Relaxed surfaces of Zn2BeTe3 (Cmc21)

Miller indices refer to the conventional cell with roughly a = 12.6 Å, b = 7.3 Å, c = 6.9 Å. A slab's termination, or an adsorbate's site, needn't be the most stable one. Unless it was free, the lattice is the bulk crystal's, which may come from another functional.

A (100) slab (4 Be, 12 Te and 8 Zn atoms), relaxed in r2SCAN+rVV10:
24
Lattice="6.8867 0 0 0 7.2443 0 0 0 24.6292" pbc="T T F"
Te 6.091 2.228 7.022
Te 2.647 5.016 7.022
Zn 3.666 2.755 7.657
Zn 0.223 4.489 7.657
Be 6.809 1.197 9.104
Be 3.366 6.048 9.104
Te 2.405 1.071 9.187
Te 5.849 6.174 9.187
Te 6.022 2.349 11.132
Te 2.579 4.896 11.132
Zn 3.388 2.386 11.265
Zn 6.831 4.859 11.265
Zn 6.831 1.237 13.365
Zn 3.388 6.008 13.365
Te 2.579 1.274 13.498
Te 6.022 5.971 13.498
Te 5.849 2.552 15.442
Te 2.405 4.693 15.442
Be 3.366 2.425 15.525
Be 6.809 4.819 15.525
Zn 0.223 0.867 16.972
Zn 3.666 6.377 16.972
Te 2.647 1.394 17.607
Te 6.091 5.85 17.607

A (100) slab with CO added as an adsorbate (4 Be, 1 C, 1 O, 12 Te and 8 Zn atoms), relaxed in r2SCAN+rVV10 with the first 12 atoms held:
26
Lattice="6.8867 0 0 0 7.2443 0 0 0 24.6292" pbc="T T F"
Te 6.091 2.228 5.772
Te 2.647 5.016 5.772
Zn 3.666 2.755 6.407
Zn 0.223 4.489 6.407
Te 2.405 1.071 7.937
Be 6.809 1.197 7.854
Be 3.366 6.048 7.854
Te 5.849 6.174 7.937
Te 6.022 2.349 9.882
Te 2.579 4.896 9.882
Zn 3.388 2.386 10.015
Zn 6.831 4.859 10.015
Zn 6.837 1.233 12.112
Zn 3.385 6.013 12.112
Te 6.019 5.976 12.243
Te 2.58 1.278 12.251
Te 5.853 2.549 14.174
Te 2.396 4.699 14.189
Be 3.367 2.438 14.273
Be 6.8 4.825 14.26
Zn 3.645 6.374 15.728
Zn 0.098 1.031 15.987
Te 6.082 5.858 16.337
Te 2.656 1.404 16.362
C 6.263 1.933 17.806
O 6.012 2.31 18.836

A (100) slab with CO added as an adsorbate (4 Be, 1 C, 1 O, 12 Te and 8 Zn atoms), relaxed in r2SCAN+rVV10 with the first 12 atoms held:
26
Lattice="6.8867 0 0 0 7.2443 0 0 0 24.6292" pbc="T T F"
Te 6.091 2.228 5.772
Te 2.647 5.016 5.772
Zn 3.666 2.755 6.407
Zn 0.223 4.489 6.407
Te 2.405 1.071 7.937
Be 6.809 1.197 7.854
Be 3.366 6.048 7.854
Te 5.849 6.174 7.937
Te 6.022 2.349 9.882
Te 2.579 4.896 9.882
Zn 3.388 2.386 10.015
Zn 6.831 4.859 10.015
Zn 6.83 1.235 12.115
Zn 3.388 6.01 12.114
Te 2.578 1.274 12.247
Te 6.022 5.97 12.247
Te 5.848 2.551 14.193
Te 2.405 4.691 14.187
Be 3.365 2.425 14.275
Be 6.81 4.818 14.274
Zn 0.222 0.868 15.723
Zn 3.653 6.358 15.745
Te 2.649 1.389 16.353
Te 6.089 5.851 16.352
O 2.666 5.076 18.202
C 1.894 4.371 18.628
